Relaxed point defects in GeSn3O8 (P2/m)

Each is one defect in a periodic cell, named by the atoms that it adds and removes. Nearby atoms may have rearranged, and its site needn't be the most stable one. Unless it was free, the lattice is the bulk crystal's, which may come from another functional.

One O vacancy (Ge8O63Sn24, charge +2), loosely relaxed in r2SCAN:
95
Lattice="0.0779 6.2581 -9.3222 -0.0779 6.2581 9.3222 9.358 6.2581 -0.0287" pbc="T T T"
O 1.399 6.273 -7.997
Sn 2.309 7.823 -7.003
Sn 7.2 10.953 -7.02
O 3.223 6.256 -6.082
O 3.223 9.389 -6.082
O 8.099 12.513 -6.035
O 5.669 10.91 -5.617
O 0.883 4.694 -5.505
O 0.882 7.823 -5.497
O 5.56 7.823 -5.528
Ge 9.393 12.514 -4.689
Sn 4.661 6.243 -4.626
Sn 4.662 9.403 -4.625
O 8.545 10.935 -3.845
O 3.786 10.991 -3.764
O 8.559 14.081 -3.822
O 3.728 7.823 -3.71
O 1.303 6.25 -3.273
O 1.302 9.396 -3.272
O 6.224 12.51 -3.254
O 6.176 9.383 -3.244
Sn 2.298 4.668 -2.401
Sn 2.298 10.977 -2.401
Sn 2.211 7.823 -2.319
Sn 7.123 7.822 -2.34
Sn 7.13 10.939 -2.338
Sn 7.143 14.081 -2.341
O 3.225 12.527 -1.458
O 3.127 6.251 -1.403
O 3.128 9.394 -1.403
O 8.06 9.374 -1.381
O 8.048 12.515 -1.289
O 8.048 15.647 -1.289
O 5.635 14.081 -0.957
O 0.86 1.565 -0.871
O 0.894 4.587 -0.908
O 5.622 4.698 -0.932
O 5.6 7.823 -0.936
O 5.622 10.948 -0.932
O 0.894 11.058 -0.907
O 0.704 7.823 -0.717
Ge 0.12 6.03 -0.125
Ge 0.119 9.616 -0.125
Ge 0.008 0.068 -0.011
Ge 0.008 3.06 -0.011
Sn 4.67 6.256 -0.009
Sn 4.67 9.39 -0.009
Sn 4.695 12.524 -0.024
Sn 4.695 15.638 -0.025
O 8.52 7.823 0.818
O 8.55 10.886 0.788
O 8.549 17.275 0.788
O 3.741 4.678 0.914
O 3.698 7.823 0.888
O 3.741 10.968 0.914
O 3.795 14.081 0.949
O 1.322 3.115 1.324
O 1.198 6.267 1.347
O 1.196 9.377 1.347
O 6.165 6.254 1.41
O 6.165 9.392 1.411
O 6.289 12.576 1.351
O 6.289 15.587 1.35
Sn 2.213 4.683 2.309
Sn 2.219 7.823 2.304
Sn 7.11 7.823 2.316
Sn 2.212 10.962 2.308
Sn 7.123 10.951 2.303
Sn 6.96 14.082 2.519
O 3.161 6.251 3.183
O 3.161 9.394 3.183
O 8.068 12.541 3.228
O 8.067 15.622 3.229
O 8.021 9.391 3.287
O 5.608 7.823 3.7
O 5.592 10.994 3.706
O 0.806 4.694 3.817
O 0.822 7.823 3.807
Sn 4.677 6.26 4.603
Sn 4.677 9.386 4.603
Ge 9.315 9.39 4.633
Ge -0.023 6.265 4.663
Ge -0.023 9.38 4.663
O 8.447 14.081 5.443
O 3.725 7.823 5.523
O 8.466 10.969 5.476
O 3.708 10.913 5.558
O 1.275 6.274 5.99
O 1.275 9.372 5.99
O 6.145 9.394 6.069
O 6.096 12.52 6.079
Sn 2.221 7.823 6.94
Sn 7.052 10.965 6.984
O 3.147 9.377 7.864
O 7.982 12.529 7.941

One Ge vacancy (Ge7O64Sn24, charge -4), loosely relaxed in r2SCAN:
95
Lattice="0.0779 6.2581 -9.3222 -0.0779 6.2581 9.3222 9.358 6.2581 -0.0287" pbc="T T T"
O 1.387 6.258 -7.945
O 6.14 9.355 -7.84
Sn 2.233 7.784 -7.074
Sn 7.212 10.931 -7.03
O 3.273 6.26 -6.088
O 3.237 9.354 -6.114
O 8.055 12.517 -6.006
O 8.031 9.357 -5.944
O 5.673 7.821 -5.596
O 5.67 10.951 -5.594
O 0.843 4.685 -5.523
O 0.842 7.832 -5.523
Ge 0.038 3.13 -4.662
Sn 4.718 6.259 -4.677
Sn 4.718 9.376 -4.677
Ge 9.391 12.517 -4.709
O 3.763 7.821 -3.758
O 3.765 10.951 -3.76
O 8.554 10.964 -3.825
O 8.554 14.069 -3.825
O 1.359 6.259 -3.351
O 1.405 9.357 -3.41
O 6.181 12.517 -3.251
O 6.198 9.354 -3.24
Sn 2.255 4.695 -2.348
Sn 2.255 7.823 -2.348
Sn 7.201 7.783 -2.281
Sn 2.223 10.931 -2.324
Sn 7.12 10.947 -2.344
Sn 7.12 14.087 -2.345
O 3.231 6.259 -1.46
O 3.295 9.355 -1.514
O 3.203 12.517 -1.476
O 8.016 9.442 -1.381
O 8.025 12.517 -1.382
O 8.013 15.591 -1.378
O 0.904 1.886 -0.937
O 5.634 4.682 -0.911
O 0.842 4.759 -0.861
O 0.842 7.758 -0.861
O 5.634 7.837 -0.911
O 0.898 10.632 -0.942
O 5.613 10.97 -0.936
O 5.612 14.064 -0.936
Ge -0.001 3.115 -0.002
Sn 4.679 3.13 -0.016
Ge 0 6.259 -0.001
Sn 4.718 6.259 -0.021
Ge 0 9.403 -0.001
Sn 4.679 9.388 -0.016
Sn 4.64 12.517 -0.011
O 8.515 11.017 0.829
O 8.517 14.017 0.83
O 3.745 4.711 0.904
O 3.745 7.806 0.904
O 8.457 8.143 0.907
O 3.724 10.94 0.879
O 3.723 14.095 0.879
O 8.458 16.89 0.909
O 1.341 3.185 1.349
O 1.344 9.333 1.346
O 1.333 6.259 1.351
O 6.154 6.259 1.445
O 6.127 12.517 1.428
O 6.061 9.421 1.483
Sn 2.156 10.992 2.25
Sn 2.238 4.689 2.313
Sn 2.238 7.829 2.313
Sn 7.134 7.845 2.292
Sn 7.102 10.953 2.316
Sn 7.102 14.081 2.316
O 3.177 6.259 3.219
O 3.159 9.421 3.208
O 7.998 12.517 3.319
O 7.954 9.419 3.377
O 5.593 7.825 3.729
O 5.595 10.955 3.727
O 0.804 4.707 3.793
O 0.803 7.812 3.793
Sn 4.64 6.259 4.645
Sn 4.64 9.401 4.645
Ge -0.039 3.13 4.66
Ge -0.033 6.259 4.677
O 8.515 10.943 5.491
O 8.515 14.09 5.491
O 3.687 7.825 5.562
O 3.684 10.955 5.563
O 1.325 9.419 5.913
O 1.303 6.259 5.974
O 6.121 9.422 6.083
O 6.084 12.516 6.055
Sn 2.145 7.845 6.998
Sn 7.125 10.992 7.042
O 3.219 9.421 7.806
O 7.971 12.517 7.913

One Ge vacancy (Ge7O64Sn24, charge -3, atomic moments summing to 0.8 μB), loosely relaxed in r2SCAN:
95
Lattice="0.0779 6.2581 -9.3222 -0.0779 6.2581 9.3222 9.358 6.2581 -0.0287" pbc="T T T"
O 1.372 6.259 -7.962
O 6.163 9.36 -7.852
Sn 2.238 7.795 -7.068
Sn 7.203 10.937 -7.015
O 3.261 6.259 -6.097
O 3.237 9.358 -6.113
O 8.04 9.359 -5.959
O 8.064 12.517 -6.01
O 5.668 7.821 -5.596
O 5.668 10.951 -5.593
O 0.847 4.688 -5.524
O 0.846 7.83 -5.524
Ge 0.039 3.13 -4.662
Sn 4.716 6.26 -4.679
Sn 4.718 9.378 -4.677
Ge 9.391 12.517 -4.704
O 3.766 7.821 -3.76
O 3.768 10.951 -3.761
O 8.555 10.963 -3.827
O 8.555 14.071 -3.827
O 1.395 9.36 -3.394
O 1.358 6.259 -3.349
O 6.182 12.517 -3.25
O 6.199 9.358 -3.241
Sn 2.261 4.7 -2.354
Sn 2.26 7.818 -2.354
Sn 7.195 7.793 -2.287
Sn 2.233 10.937 -2.339
Sn 7.12 10.949 -2.343
Sn 7.12 14.084 -2.343
O 3.229 6.259 -1.456
O 3.274 9.36 -1.502
O 3.194 12.517 -1.469
O 8.018 9.444 -1.375
O 8.027 12.516 -1.379
O 8.017 15.589 -1.374
O 0.896 1.893 -0.932
O 5.636 4.684 -0.913
O 0.844 4.759 -0.864
O 0.844 7.758 -0.864
O 5.636 7.834 -0.913
O 0.895 10.625 -0.933
O 5.61 10.967 -0.936
O 5.609 14.067 -0.937
Sn 4.679 3.131 -0.016
Ge 0 3.155 -0.002
Ge 0 6.259 -0.001
Sn 4.715 6.259 -0.018
Ge 0.001 9.362 -0.002
Sn 4.678 9.388 -0.016
Sn 4.643 12.517 -0.014
O 8.514 11.017 0.832
O 8.514 14.016 0.832
O 3.748 4.709 0.905
O 3.749 7.809 0.905
O 8.467 8.148 0.903
O 3.72 10.943 0.881
O 3.72 14.092 0.881
O 8.469 16.883 0.905
O 1.34 3.189 1.344
O 1.331 6.259 1.348
O 1.341 9.329 1.343
O 6.165 6.259 1.437
O 6.129 12.517 1.424
O 6.085 9.416 1.47
Sn 2.238 4.692 2.313
Sn 2.239 7.826 2.313
Sn 7.125 7.838 2.308
Sn 2.161 10.981 2.254
Sn 7.097 10.958 2.322
Sn 7.097 14.076 2.322
O 3.177 6.259 3.22
O 3.159 9.417 3.209
O 8 12.517 3.317
O 7.963 9.417 3.363
O 5.59 7.826 3.729
O 5.59 10.956 3.726
O 0.803 4.705 3.796
O 0.803 7.813 3.796
Sn 4.641 6.26 4.646
Sn 4.64 9.4 4.645
Ge -0.039 3.13 4.66
Ge -0.034 6.259 4.672
O 8.511 10.945 5.493
O 8.51 14.088 5.492
O 3.69 7.826 5.561
O 3.688 10.956 5.562
O 1.317 9.417 5.928
O 1.293 6.259 5.98
O 6.121 9.417 6.081
O 6.093 12.517 6.06
Sn 2.156 7.839 6.983
Sn 7.117 10.982 7.035
O 3.196 9.416 7.819
O 7.977 12.517 7.926

One Sn vacancy (Ge8O64Sn23, charge -4), loosely relaxed in r2SCAN:
95
Lattice="0.0779 6.2581 -9.3222 -0.0779 6.2581 9.3222 9.358 6.2581 -0.0287" pbc="T T T"
Ge 0.094 6.27 -9.313
Sn 4.716 9.355 -9.287
Sn 7.188 10.955 -6.994
O 3.313 9.444 -6.061
O 8.074 12.516 -6.025
O 5.728 10.97 -5.557
O 0.866 4.711 -5.511
O 0.849 7.824 -5.459
O 5.757 7.824 -5.523
Ge 0.049 3.155 -4.666
Ge 0.09 6.325 -4.703
Ge 0.088 9.322 -4.7
Sn 4.695 9.385 -4.709
O 8.558 10.961 -3.832
O 8.516 14.083 -3.789
O 3.845 7.824 -3.674
O 3.815 10.97 -3.694
O 1.359 3.135 -3.343
O 1.354 6.255 -3.305
O 1.355 9.392 -3.305
O 6.176 12.518 -3.259
O 6.19 9.392 -3.236
Sn 2.265 4.699 -2.352
Sn 2.271 7.823 -2.372
Sn 2.265 10.948 -2.352
Sn 7.142 7.824 -2.342
Sn 7.13 10.963 -2.343
Sn 7.115 14.082 -2.337
O 3.188 3.133 -1.457
O 3.188 12.515 -1.457
O 3.201 6.265 -1.431
O 3.202 9.381 -1.431
O 8.038 9.403 -1.368
O 8.042 12.527 -1.365
O 8.042 15.637 -1.365
O 5.645 14.083 -0.959
O 0.772 1.566 -0.947
O 0.807 4.738 -0.916
O 5.621 4.664 -0.924
O 0.849 7.824 -0.858
O 5.628 7.824 -0.925
O 0.807 10.911 -0.915
O 5.621 10.985 -0.925
Ge 0.015 3.128 0.009
Sn 4.687 6.242 -0.016
Ge 0.005 6.256 -0.001
Ge 0.004 9.395 0
Sn 4.688 9.406 -0.017
Sn 4.638 12.552 0.035
O 8.441 7.824 0.761
O 8.467 10.989 0.794
O 8.518 14.082 0.831
O 8.468 17.174 0.795
O 3.738 4.711 0.889
O 3.749 7.824 0.896
O 3.738 10.938 0.888
O 3.789 14.083 0.904
O 1.259 3.147 1.247
O 1.258 12.502 1.249
O 1.304 6.239 1.336
O 1.305 9.41 1.336
O 6.15 6.26 1.424
O 6.15 9.388 1.423
O 6.176 12.511 1.435
O 6.175 15.653 1.436
Sn 2.208 4.522 2.289
Sn 2.216 7.824 2.293
Sn 7.126 7.824 2.317
Sn 7.11 10.951 2.329
Sn 2.209 11.125 2.289
Sn 7.093 14.082 2.333
O 3.139 6.234 3.195
O 3.139 9.413 3.195
O 7.997 9.389 3.296
O 3.234 12.461 3.262
O 8.035 12.519 3.292
O 8.035 15.644 3.292
O 5.576 7.825 3.711
O 0.788 4.679 3.811
O 0.805 7.824 3.808
O 5.651 10.936 3.765
Sn 4.617 6.25 4.616
Sn 4.616 9.399 4.617
Sn 4.617 12.52 4.614
Ge -0.028 6.234 4.656
O 8.48 10.942 5.49
O 8.487 14.082 5.487
O 3.682 7.824 5.552
O 3.737 10.936 5.629
O 1.281 6.255 5.98
O 6.098 9.388 6.064
O 6.112 12.513 6.086
Sn 2.175 7.824 6.98
Sn 7.051 10.943 6.98
O 7.96 12.503 7.954

One Sn vacancy (Ge8O64Sn23, charge -3, atomic moments summing to 0.8 μB), loosely relaxed in r2SCAN:
95
Lattice="0.0779 6.2581 -9.3222 -0.0779 6.2581 9.3222 9.358 6.2581 -0.0287" pbc="T T T"
Ge 0.091 6.269 -9.317
Sn 4.728 9.365 -9.294
Sn 7.191 10.955 -6.994
O 3.306 9.408 -6.081
O 8.081 12.523 -6.024
O 5.717 10.964 -5.565
O 0.875 4.717 -5.509
O 0.858 7.824 -5.475
O 5.752 7.824 -5.532
Ge 0.05 3.152 -4.662
Ge 0.081 6.309 -4.69
Sn 4.706 6.268 -4.701
Ge 0.08 9.338 -4.69
Sn 4.705 9.381 -4.7
O 8.56 10.96 -3.832
O 8.527 14.082 -3.8
O 3.833 7.824 -3.685
O 3.802 10.961 -3.714
O 1.361 3.136 -3.342
O 1.356 6.262 -3.31
O 1.358 9.386 -3.31
O 6.176 12.518 -3.258
O 6.191 9.393 -3.235
Sn 2.274 7.824 -2.359
Sn 2.265 4.698 -2.35
Sn 7.142 7.824 -2.337
Sn 2.265 10.949 -2.35
Sn 7.13 10.963 -2.341
Sn 7.114 14.082 -2.339
O 3.194 3.129 -1.452
O 3.193 12.519 -1.452
O 3.203 6.261 -1.43
O 3.203 9.386 -1.43
O 8.039 9.404 -1.368
O 8.041 12.529 -1.366
O 8.041 15.635 -1.366
O 0.776 1.566 -0.943
O 0.811 4.732 -0.909
O 5.621 4.67 -0.924
O 0.847 7.824 -0.855
O 5.629 7.824 -0.924
O 0.81 10.916 -0.909
O 5.621 10.978 -0.924
O 5.635 14.082 -0.947
Ge 0.013 3.123 0.005
Sn 4.686 6.247 -0.013
Ge 0.005 6.255 0
Ge 0.005 9.394 0
Sn 4.686 9.401 -0.013
Sn 4.65 12.541 0.028
O 8.443 7.824 0.762
O 8.474 10.985 0.799
O 8.52 14.082 0.83
O 8.474 17.179 0.799
O 3.739 4.705 0.897
O 3.746 7.824 0.901
O 3.739 10.944 0.897
O 3.761 14.082 0.914
O 1.263 3.131 1.255
O 1.306 6.239 1.336
O 1.306 9.409 1.336
O 1.261 12.517 1.256
O 6.15 6.256 1.427
O 6.15 9.392 1.427
O 6.169 12.518 1.439
O 6.17 15.647 1.439
Sn 2.198 4.533 2.279
Sn 2.216 7.824 2.296
Sn 7.118 7.824 2.313
Sn 7.113 10.952 2.328
Sn 2.197 11.115 2.278
Sn 7.107 14.082 2.336
O 3.136 6.224 3.193
O 3.136 9.424 3.193
O 3.227 12.499 3.242
O 8.004 9.383 3.298
O 8.038 12.515 3.293
O 8.038 15.649 3.293
O 5.574 7.825 3.709
O 0.797 4.673 3.812
O 0.806 7.824 3.81
O 5.639 10.942 3.758
Sn 4.615 6.252 4.616
Sn 4.615 9.397 4.616
Ge -0.027 6.238 4.66
O 8.482 10.945 5.49
O 8.488 14.082 5.489
O 3.681 7.824 5.55
O 3.723 10.946 5.607
O 1.283 6.253 5.981
O 6.097 9.388 6.065
O 6.113 12.513 6.087
Sn 2.174 7.824 6.975
Sn 7.053 10.942 6.982
O 7.962 12.502 7.954

One interstitial O atom (Ge8O65Sn24, charge -2), loosely relaxed in r2SCAN:
97
Lattice="0.0779 6.2581 -9.3222 -0.0779 6.2581 9.3222 9.358 6.2581 -0.0287" pbc="T T T"
O 1.287 6.236 -8.007
Sn 2.13 7.896 -7.127
Sn 7.163 10.961 -7.025
O 3.181 6.329 -6.148
O 3.229 9.364 -6.09
O 8.146 12.493 -6.051
O 5.678 7.823 -5.583
O 0.906 4.681 -5.488
O 0.904 7.831 -5.461
O 5.723 10.901 -5.522
Sn 4.692 6.265 -4.712
Sn 4.785 12.526 -4.707
Ge 0.046 6.251 -4.648
Sn 4.731 9.374 -4.645
O 8.573 10.942 -3.821
O 3.792 10.964 -3.764
O 8.576 14.033 -3.804
O 3.78 7.815 -3.746
O 1.351 3.124 -3.306
O 1.373 6.257 -3.324
O 1.352 9.381 -3.324
O 6.24 9.344 -3.191
O 6.208 12.487 -3.22
Sn 2.29 4.701 -2.363
Sn 2.277 10.945 -2.369
Sn 2.286 7.819 -2.348
Sn 7.171 10.925 -2.306
Sn 7.135 14.062 -2.338
Sn 7.214 7.776 -2.244
O 3.233 9.392 -1.461
O 3.241 6.252 -1.436
O 3.203 12.511 -1.438
O 8.052 12.522 -1.353
O 8.088 15.616 -1.423
O 8.083 9.387 -1.268
O 5.591 7.834 -0.975
O 5.71 4.699 -0.894
O 0.825 4.76 -0.916
O 0.867 7.82 -0.851
O 5.632 10.965 -0.928
O 5.634 14.092 -0.919
O 0.821 1.56 -0.807
O 0.893 10.886 -0.841
Sn 4.664 3.136 0.01
Ge 0.019 6.29 0.01
Sn 4.76 6.277 0.021
Ge 0.006 9.356 -0.007
Sn 4.7 9.401 -0.007
Sn 4.698 12.525 0.005
Ge 0.113 3.226 0.07
O 7.778 6.992 0.354
O 8.53 14.076 0.827
O 8.485 17.059 0.782
O 3.843 4.738 0.934
O 3.734 7.851 0.881
O 3.736 10.96 0.904
O 8.58 11.075 0.857
O 3.735 14.057 0.907
O 1.774 3.301 1.001
O 1.368 6.283 1.322
O 1.317 9.389 1.345
O 6.214 9.394 1.386
O 6.183 12.501 1.434
O 6.139 15.619 1.442
O 9.096 8.606 1.568
O 5.904 6.242 1.717
Sn 7.279 7.811 2.172
Sn 2.306 4.723 2.319
Sn 2.243 7.84 2.301
Sn 2.21 10.987 2.299
Sn 7.109 14.076 2.338
Sn 7.156 10.929 2.353
O 3.18 6.289 3.241
O 3.17 9.411 3.201
O 8.022 12.527 3.319
O 8.03 15.653 3.282
O 7.809 9.391 3.529
O 0.798 4.668 3.743
O 5.642 7.835 3.73
O 5.558 10.978 3.689
O 0.819 7.824 3.801
Sn 4.674 9.376 4.608
Ge 9.305 9.375 4.623
Ge -0.03 6.256 4.67
Ge -0.033 9.379 4.659
O 8.514 10.934 5.449
O 3.693 10.945 5.531
O 8.491 14.105 5.477
O 3.71 7.819 5.564
O 1.31 6.254 5.963
O 6.095 9.369 6.091
O 6.097 12.521 6.081
Sn 7.059 10.928 6.925
Sn 2.183 7.819 6.988
O 8.271 12.398 7.547
O 3.165 9.395 7.848
Ge 9.205 12.42 9.208

One interstitial O atom (Ge8O65Sn24, charge -1, atomic moments summing to 0.9 μB), loosely relaxed in r2SCAN:
97
Lattice="0.0779 6.2581 -9.3222 -0.0779 6.2581 9.3222 9.358 6.2581 -0.0287" pbc="T T T"
Sn 4.762 9.392 -9.329
O 1.33 6.249 -8.003
Sn 2.233 7.866 -7.084
Sn 7.173 10.952 -7.016
O 3.207 6.3 -6.134
O 3.253 9.377 -6.088
O 8.121 12.502 -6.036
O 5.68 7.822 -5.593
O 0.899 4.69 -5.51
O 0.891 7.85 -5.509
O 5.715 10.92 -5.536
Ge 0.052 6.256 -4.661
Sn 4.743 9.376 -4.655
Sn 4.765 12.519 -4.68
O 3.788 7.817 -3.753
O 8.58 10.946 -3.826
O 3.795 10.957 -3.759
O 8.587 14.046 -3.814
O 1.356 3.128 -3.317
O 1.38 6.261 -3.345
O 1.362 9.385 -3.33
O 6.233 9.356 -3.207
O 6.216 12.494 -3.227
Sn 2.289 4.701 -2.373
Sn 2.283 7.821 -2.359
Sn 2.286 10.947 -2.37
Sn 7.199 7.79 -2.292
Sn 7.174 10.93 -2.318
Sn 7.149 14.063 -2.338
O 3.221 3.137 -1.457
O 3.236 9.385 -1.464
O 3.228 6.257 -1.446
O 3.203 12.514 -1.435
O 8.06 12.517 -1.353
O 8.081 15.622 -1.411
O 8.077 9.386 -1.294
O 5.688 4.701 -0.911
O 0.842 4.753 -0.909
O 0.863 7.822 -0.859
O 5.638 7.811 -0.944
O 5.64 10.955 -0.935
O 5.638 14.085 -0.931
O 0.816 1.563 -0.815
O 0.896 10.894 -0.849
Ge 9.348 18.658 -0.105
Ge 0.096 3.241 0.021
Ge 0.023 6.291 0.011
Sn 4.715 6.266 0.003
Ge 0 9.351 -0.006
Sn 4.706 9.39 -0.018
Sn 4.704 12.517 -0.006
O 7.925 7.104 0.472
O 8.533 14.078 0.829
O 8.499 17.092 0.781
O 3.804 4.716 0.914
O 3.738 7.845 0.883
O 3.743 10.954 0.897
O 8.583 11.059 0.853
O 3.756 14.064 0.904
O 1.649 3.258 1.118
O 1.368 6.28 1.321
O 1.317 9.388 1.336
O 8.94 8.529 1.446
O 6.189 9.391 1.405
O 6.187 12.503 1.424
O 6.154 15.626 1.43
O 5.951 6.228 1.634
Sn 2.3 4.725 2.327
Sn 2.241 7.839 2.301
Sn 7.149 7.816 2.296
Sn 7.143 10.937 2.342
Sn 2.222 10.973 2.291
Sn 7.111 14.077 2.335
O 3.189 6.289 3.236
O 3.167 9.405 3.206
O 8.023 12.523 3.314
O 8.031 15.649 3.287
O 7.847 9.406 3.501
O 5.611 7.829 3.74
O 5.563 10.966 3.697
O 0.804 4.678 3.759
O 0.82 7.823 3.801
Sn 4.653 9.382 4.625
Ge 9.316 9.386 4.633
Sn 4.632 12.521 4.616
Ge -0.024 6.255 4.665
Ge -0.027 9.383 4.656
O 3.704 10.95 5.545
O 8.52 10.944 5.47
O 8.499 14.097 5.479
O 3.705 7.819 5.572
O 1.3 6.255 5.98
O 6.105 9.361 6.078
O 6.107 12.519 6.067
Sn 7.051 10.924 6.925
Sn 2.178 7.822 6.989
O 8.172 12.412 7.667

One interstitial Ge atom (Ge9O64Sn24, charge +4), loosely relaxed in r2SCAN:
97
Lattice="0.0779 6.2581 -9.3222 -0.0779 6.2581 9.3222 9.358 6.2581 -0.0287" pbc="T T T"
Sn 4.764 9.408 -9.279
O 1.4 6.264 -8.007
Sn 2.145 7.871 -7.035
Sn 7.176 10.975 -6.988
O 3.245 9.353 -6.178
O 3.194 6.265 -6.036
O 8.1 12.523 -6.011
O 8.048 9.421 -5.949
O 5.479 7.584 -5.772
O 5.649 10.973 -5.602
O 0.858 4.693 -5.504
O 0.856 7.837 -5.506
Sn 4.709 9.407 -4.737
Ge 0.038 3.127 -4.634
Ge 0.045 6.266 -4.637
Sn 4.624 6.264 -4.229
O 3.757 10.932 -3.762
O 8.584 10.981 -3.829
O 8.583 14.067 -3.828
O 3.754 7.939 -3.707
O 1.416 6.265 -3.352
O 6.241 9.344 -3.352
O 1.338 3.161 -3.318
O 1.34 9.367 -3.32
O 6.085 12.522 -3.145
Sn 2.21 10.939 -2.4
Sn 7.16 10.942 -2.404
Sn 7.157 14.103 -2.405
Sn 2.237 4.684 -2.29
Sn 2.24 7.845 -2.29
Sn 7.184 7.851 -2.297
O 3.31 6.263 -1.547
O 3.112 12.521 -1.484
O 8.059 9.42 -1.376
O 8.057 15.624 -1.374
O 3.155 3.085 -1.343
O 8.027 6.267 -1.323
O 3.154 9.447 -1.343
O 7.981 12.524 -1.342
O 5.647 10.845 -0.985
O 5.644 14.198 -0.986
O 0.817 1.559 -0.871
O 0.812 4.722 -0.866
O 5.64 4.673 -0.932
O 0.814 7.808 -0.866
O 5.638 7.854 -0.932
O 0.815 10.971 -0.874
Sn 4.775 12.52 -0.467
Ge 9.352 12.523 -0.058
Ge 0 3.127 -0.031
Sn 4.723 6.261 -0.025
Ge 9.346 6.265 -0.043
Ge 0.001 9.403 -0.031
Sn 4.686 9.379 0.043
O 8.537 10.951 0.811
O 8.54 14.095 0.812
O 3.746 4.715 0.91
O 3.745 7.812 0.906
O 8.546 7.852 0.855
O 8.546 17.195 0.854
O 3.916 11.207 1.075
O 3.917 13.841 1.078
O 1.348 3.163 1.255
O 1.296 6.265 1.318
O 1.349 9.368 1.254
O 6.203 12.524 1.342
O 6.185 6.266 1.402
O 6.146 9.432 1.486
O 6.15 15.612 1.485
Sn 2.22 4.716 2.295
Sn 2.219 7.814 2.294
Sn 7.1 7.815 2.335
Sn 2.069 10.917 2.288
Sn 7.247 10.915 2.34
Ge 4.659 12.525 2.313
Sn 7.251 14.129 2.341
O 3.171 9.433 3.141
O 3.133 6.266 3.226
O 7.995 12.522 3.313
O 7.969 9.368 3.374
O 5.401 11.206 3.553
O 5.574 7.812 3.722
O 0.772 4.68 3.773
O 0.771 7.852 3.773
Sn 4.634 9.378 4.584
Ge -0.04 3.145 4.687
Ge -0.028 6.265 4.671
Sn 4.594 6.264 4.654
O 8.503 10.97 5.503
O 8.501 14.075 5.5
O 3.678 7.856 5.561
O 3.672 10.845 5.613
O 1.291 6.266 5.951
O 6.163 9.447 5.972
O 6.208 12.523 6.114
Sn 2.134 7.849 6.926
Sn 7.108 10.939 7.028

One interstitial Ge atom (Ge9O64Sn24, charge +2), loosely relaxed in r2SCAN:
97
Lattice="0.0779 6.2581 -9.3222 -0.0779 6.2581 9.3222 9.358 6.2581 -0.0287" pbc="T T T"
Sn 4.741 9.385 -9.321
O 1.36 6.257 -7.967
O 6.153 9.446 -7.857
Sn 2.275 7.801 -7.005
Sn 7.162 10.971 -6.976
O 3.247 6.257 -6.1
O 3.26 9.327 -6.082
O 8.06 9.417 -5.98
O 8.075 12.515 -6.008
O 5.665 10.945 -5.563
O 5.661 7.806 -5.537
O 0.904 4.747 -5.42
O 0.904 7.767 -5.42
Sn 4.703 6.256 -4.661
Sn 4.703 9.403 -4.662
Ge 9.384 9.386 -4.677
Sn 4.702 12.515 -4.659
Ge 9.322 12.515 -4.654
Ge 9.384 15.644 -4.676
O 3.744 7.806 -3.788
O 3.74 10.943 -3.758
O 8.515 10.938 -3.815
O 8.514 14.093 -3.815
O 1.346 9.417 -3.341
O 6.159 6.258 -3.224
O 6.148 9.328 -3.243
O 6.103 12.515 -3.238
O 1.096 6.257 -2.931
Sn 2.356 4.605 -2.377
Sn 2.356 7.909 -2.375
Sn 7.022 10.904 -2.386
Sn 7.022 14.126 -2.386
Sn 7.131 7.802 -2.318
Sn 2.244 10.973 -2.347
O 7.917 12.515 -1.565
O 3.254 9.447 -1.466
O 3.116 6.256 -1.414
O 8.013 9.376 -1.358
O 3.2 12.515 -1.439
O 8.012 15.655 -1.358
Ge 0.278 6.257 -1.075
O 0.869 4.465 -0.979
O 0.869 8.048 -0.979
O 5.584 4.699 -0.938
O 5.586 7.815 -0.938
O 5.634 10.948 -0.889
O 5.635 14.082 -0.89
O 0.827 1.532 -0.844
O 0.827 10.982 -0.843
Sn 4.664 6.258 0.001
Ge 9.342 6.257 -0.014
Ge 9.343 9.296 -0.015
Sn 4.664 9.384 0.001
Sn 4.667 12.516 -0.001
Ge 9.343 15.734 -0.015
O 8.501 7.791 0.842
O 8.501 17.239 0.842
O 3.695 4.692 0.891
O 3.694 7.822 0.892
O 3.742 10.958 0.935
O 3.741 14.072 0.937
O 8.461 10.724 0.979
O 8.461 14.307 0.979
Ge 9.052 12.515 1.068
O 1.317 3.118 1.355
O 6.132 6.257 1.436
O 1.317 9.397 1.355
O 6.218 12.515 1.41
O 6.075 9.327 1.466
O 1.412 6.257 1.562
Sn 7.084 7.801 2.346
Sn 2.197 10.97 2.317
Sn 2.306 4.647 2.384
Sn 2.306 7.868 2.384
Sn 6.975 10.863 2.375
Sn 6.974 14.167 2.375
O 8.234 12.516 2.932
O 3.221 6.257 3.242
O 3.182 9.445 3.24
O 7.983 9.355 3.342
O 0.815 4.677 3.812
O 0.814 7.838 3.812
O 5.587 7.826 3.759
O 5.584 10.966 3.785
Ge 0.006 6.257 4.651
Sn 4.626 9.37 4.66
O 8.426 11.006 5.419
O 8.427 14.024 5.42
O 3.666 10.965 5.534
O 3.662 7.829 5.563
O 1.257 6.257 6.002
O 1.269 9.355 5.98
O 6.07 9.444 6.079
Sn 2.166 7.799 6.976
Sn 7.052 10.97 7.003
O 3.175 9.325 7.856
O 7.966 12.515 7.968
